Relaxed point defects in BaMn2P2 (I4/mmm)

Each is one defect in a periodic cell, named by the atoms that it adds and removes. Nearby atoms may have rearranged, and its site needn't be the most stable one. Unless it was free, the lattice is the bulk crystal's, which may come from another functional.

One Mn vacancy (Ba12Mn23P24, net moment 3.7 μB), relaxed in r2SCAN:
59
Lattice="-8.0729 8.0729 0 -2.0182 -10.0911 6.5351 2.0182 10.0911 6.5351" pbc="T T T"
Ba -4.036 4.031 0.022
Ba -0.004 0.037 0.09
P -2.063 2.017 1.916
P -6.063 6.06 1.926
Mn -4.047 2.017 3.24
Mn -2.016 -4.046 3.278
Mn -4.035 -2.017 3.273
Mn -1.982 0.036 3.273
Mn -6.061 4.03 3.273
Mn -1.981 4 3.273
Mn -8.074 6.043 3.305
Mn -4.036 6.055 3.272
Mn 0.001 6.066 3.305
Mn -6.092 8.11 3.273
Mn -2.012 8.079 3.273
Mn -6.091 12.073 3.273
P -4.036 -4.037 4.64
P -8.077 -0.005 4.641
P -4.036 0.005 4.615
P -8.075 4.01 4.646
P -4.031 4.028 4.619
P 0.001 4.081 4.629
P -8.074 8.028 4.629
P -4.042 8.081 4.619
P 0.002 8.099 4.646
P -4.037 12.104 4.615
Ba -2.01 -2.032 6.532
Ba -6.041 2.01 6.548
Ba -1.981 2.014 6.455
Ba -6.06 6.055 6.523
Ba -2.013 6.055 6.523
Ba -6.091 10.095 6.455
Ba -2.032 10.099 6.548
Ba -6.063 14.141 6.532
Ba -2.014 -6.091 6.625
Ba -6.055 -2.013 6.558
P -4.011 0.002 8.434
P -4.036 4.036 8.44
P -0.005 4.032 8.44
P -8.068 8.078 8.44
P -4.036 8.074 8.44
P -4.062 12.108 8.434
P -4.028 -4.042 8.461
P -8.028 0.002 8.452
P -8.078 4.036 8.465
P 0.005 8.074 8.465
Mn -6.044 0.001 9.775
Mn -2.01 0.009 9.808
Mn -4.027 2.016 9.802
Mn 0 2.018 9.808
Mn -6.056 4.035 9.808
Mn -2.021 4.039 9.808
Mn -8.075 6.064 9.813
Mn -4.036 6.055 9.807
Mn -6.052 8.071 9.808
Mn -4.045 10.093 9.802
Mn -6.063 12.101 9.808
P -2.014 2.023 11.176
P -6.055 6.055 11.175

One interstitial H atom (Ba8HMn16P16), relaxed in r2SCAN with the lattice free:
41
Lattice="-8.0922 0 0 0 -8.0922 0 0 0 13.006" pbc="T T T"
H -2.038 -2.043 0.504
P -6.084 -6.089 1.869
P -2.038 -6.089 1.878
P -6.084 -2.043 1.878
P -2.038 -2.043 1.997
Mn -4.069 -6.089 3.229
Mn -0.006 -6.089 3.229
Mn -6.084 -4.075 3.229
Mn -6.084 -0.011 3.229
Mn -2.038 -8.074 3.253
Mn -2.038 -4.105 3.253
Mn -8.068 -2.043 3.253
Mn -4.099 -2.043 3.253
P -4.06 -4.066 4.589
P -0.015 -4.066 4.589
P -4.06 -0.021 4.589
P -0.015 -0.021 4.589
Ba -6.084 -6.089 6.495
Ba -2.038 -6.089 6.503
Ba -6.084 -2.043 6.503
Ba -2.038 -2.043 6.498
P -4.057 -4.063 8.392
P -0.018 -4.063 8.392
P -4.057 -0.023 8.392
P -0.018 -0.023 8.392
Mn -4.058 -6.089 9.741
Mn -0.017 -6.089 9.741
Mn -6.084 -4.064 9.741
Mn -6.084 -0.023 9.741
Mn -2.038 -4.067 9.756
Mn -4.062 -2.043 9.756
Mn -0.013 -2.043 9.756
Mn -2.038 -0.019 9.756
P -6.084 -6.089 11.099
P -2.038 -6.089 11.109
P -6.084 -2.043 11.109
P -2.038 -2.043 11.117
Ba -8.072 -8.077 12.97
Ba -4.096 -8.077 12.97
Ba -8.072 -4.101 12.97
Ba -4.096 -4.101 12.97
